Relaxed crystal structures

V2O5 (C2/m), relaxed in r2SCAN+rVV10:
{"group": "C2/m", "cell": {"a": 11.634, "b": 3.584, "c": 9.406, "beta": 112.16}, "sites": [["V", "4i", 0.1197, 0, 0.1792], ["V", "4i", 0.8291, 0, 0.1797], ["O", "4i", 0.6477, 0, 0.1424], ["O", "4i", 0.9529, 0, 0.1083], ["O", "4i", 0.2794, 0, 0.1314], ["O", "4i", 0.1615, 0, 0.3574], ["O", "4i", 0.8955, 0, 0.3575]]}

V2O5 (P4/nmm), relaxed in r2SCAN+rVV10:
{"group": "P4/nmm", "origin": 2, "cell": {"a": 6.399, "c": 4.283}, "sites": [["V", "2a", 0.75, 0.25, 0], ["V", "2c", 0.25, 0.25, 0.3245], ["O", "2c", 0.25, 0.25, 0.6949], ["O", "8i", 0.25, 0.5341, 0.2316]]}

V2O5 (C2/m), relaxed in r2SCAN+rVV10:
{"group": "I2/m", "cell": {"a": 10.214, "b": 3.544, "c": 10.316, "beta": 88.9}, "sites": [["V", "4i", 0.6275, 0, 0.2528], ["V", "4i", 0.3239, 0, 0.3466], ["O", "4i", 0.4945, 0, 0.3686], ["O", "4i", 0.2613, 0, 0.4872], ["O", "4i", 0.5573, 0, 0.1196], ["O", "4i", 0.8218, 0, 0.2186], ["O", "4i", 0.1843, 0, 0.214]]}

V2O5 (P21/m), relaxed in r2SCAN+rVV10:
{"group": "P2_1/m", "cell": {"a": 9.595, "b": 3.58, "c": 6.87, "beta": 130.07}, "sites": [["V", "2e", 0.6322, 0.25, -0.0015], ["V", "2e", 1.0193, 0.25, 0.1959], ["O", "2e", 0.868, 0.25, 0.2652], ["O", "2e", 0.2178, 0.25, 0.4571], ["O", "2e", 0.6264, 0.25, 0.7643], ["O", "2e", 0.4165, 0.25, 0.9859], ["O", "2e", 0.0277, 0.25, 0.9163]]}

V2O5 (P321), relaxed in r2SCAN+rVV10:
{"group": "P321", "cell": {"a": 5.62, "c": 4.426}, "sites": [["V", "2d", "1/3", "2/3", 0.1135], ["O", "2d", "1/3", "2/3", 0.4711], ["O", "3e", 0.4161, 0, 0]]}
